Relaxed structures from a DFT study of the aqueous cleavage of the Ge-Ge bond of GeF3-GeH3 (a cluster model of germanium) by water; 3 further explicit waters

They can include metastable forms and fragments. Learned potentials proposed many of the starting structures.

The reactants' complex (3 F, 2 Ge, 11 H and 4 O atoms, singlet), relaxed in B3LYP-D4 in a continuum of water:
20
pbc="F F F"
F 2.695 -0.51 0.586
Ge 1.891 -1.292 -0.795
F 0.974 -2.542 0.077
F 3.234 -2.285 -1.377
Ge 0.671 0.131 -2.4
O -2.654 0.243 0.086
O -0.86 2.303 0.415
O 0.606 0.777 2.161
O -1.104 -1.351 1.73
H 1.198 -0.341 -3.755
H 1.094 1.546 -2.01
H -0.792 -0.204 -2.126
H -2.074 1.042 0.152
H -1.71 -0.862 1.121
H -0.339 2.463 -0.387
H -3.491 0.502 0.501
H 1.445 0.493 1.761
H -0.25 1.813 1.023
H -0.557 -1.908 1.152
H 0.021 -0.018 2.084

The products' complex (3 F, 2 Ge, 11 H and 4 O atoms, singlet), relaxed in B3LYP-D4 in a continuum of water:
20
pbc="F F F"
F -2.649 1.07 0.763
Ge -2.075 -0.373 -0.185
F -1.556 -1.824 -1.178
F -3.763 -0.909 -0.349
Ge 2.256 -1.507 -0.43
O -1.11 -0.9 1.237
O 0.677 1.096 1.769
O -1.389 0.761 -1.423
O 0.37 2.302 -0.373
H 1.418 -0.591 -1.334
H 2.983 -0.66 0.63
H 3.296 -2.262 -1.278
H -0.344 1.744 -0.857
H -0.631 -1.723 1.036
H 0.534 1.812 0.575
H 0.068 0.316 1.672
H -0.994 0.263 -2.159
H -0.004 3.186 -0.204
H 1.573 0.722 1.815
H 1.339 -2.524 0.272

An intermediate (3 F, 2 Ge, 11 H and 4 O atoms, singlet), relaxed in B3LYP-D4 in a continuum of water:
20
pbc="F F F"
F 1.37 -1.029 -2.179
Ge 0.62 -1.057 -0.454
F 1.747 0.299 -0.017
F -0.164 -0.797 1.282
Ge 1.125 -3.386 0.057
O -0.925 -0.357 -1.144
O -1.478 2.001 -0.276
O 0.927 2.899 -0.394
O -1.567 1.263 2.167
H 1.734 -4.056 -1.182
H -0.197 -4.056 0.46
H 2.113 -3.388 1.233
H -1.323 1.071 -0.682
H -0.871 -0.358 -2.115
H -1.606 1.805 0.727
H -0.562 2.459 -0.354
H 1.193 3.248 -1.259
H 1.371 2.028 -0.314
H -1.069 0.433 1.96
H -2.437 0.977 2.486

An intermediate (3 F, 2 Ge, 11 H and 4 O atoms, singlet), relaxed in B3LYP-D4 in a continuum of water:
20
pbc="F F F"
F 0.211 1.065 1.416
Ge -0.477 1.494 -0.196
F 0.663 2.651 -0.932
F -1.392 2.893 0.592
Ge -2.411 0.384 -1.205
O 0.861 0.082 -0.959
O 0.042 -2.327 -0.215
O 3.391 0.413 -0.162
O -0.725 -1.434 2.258
H -1.898 -0.599 -2.26
H -3.272 1.499 -1.809
H -3.121 -0.324 -0.045
H 1.807 0.206 -0.661
H -0.22 -1.803 2.999
H 0.591 -0.856 -0.714
H -0.753 -2.563 -0.718
H 3.923 0.864 -0.836
H 3.435 0.994 0.614
H -0.374 -0.53 2.137
H -0.281 -2.11 0.696

An intermediate (3 F, 2 Ge, 11 H and 4 O atoms, singlet), relaxed in B3LYP-D4 in a continuum of water:
20
pbc="F F F"
F -0.939 -0.489 2.907
Ge -0.461 -0.703 1.147
F -1.229 -2.35 0.964
F -2.023 0.099 0.663
Ge 1.913 -1.239 1.407
O 0.188 1.472 1.16
O -2.677 -0.565 -1.955
O -0.139 -0.723 -1.02
O 1.28 1.61 -1.344
H 2.719 -0.395 0.41
H 2.322 -0.911 2.852
H 2.093 -2.738 1.118
H 0.605 1.694 0.29
H -0.577 2.065 1.242
H -2.847 -0.208 -1.063
H -2.88 0.164 -2.561
H -0.999 -0.674 -1.516
H 0.383 0.071 -1.291
H 1.019 2.277 -1.999
H 2.247 1.543 -1.412

A reactant or product on its own (3 F, 1 Ge, 1 H and 1 O atoms, singlet), relaxed in B3LYP-D4 in a continuum of water:
6
pbc="F F F"
O -0.36 -1.12 -0.812
Ge -0.045 0.312 0.116
F -0.212 0.128 1.831
F 1.527 1.003 -0.121
F -1.197 1.511 -0.355
H 0.286 -1.834 -0.659
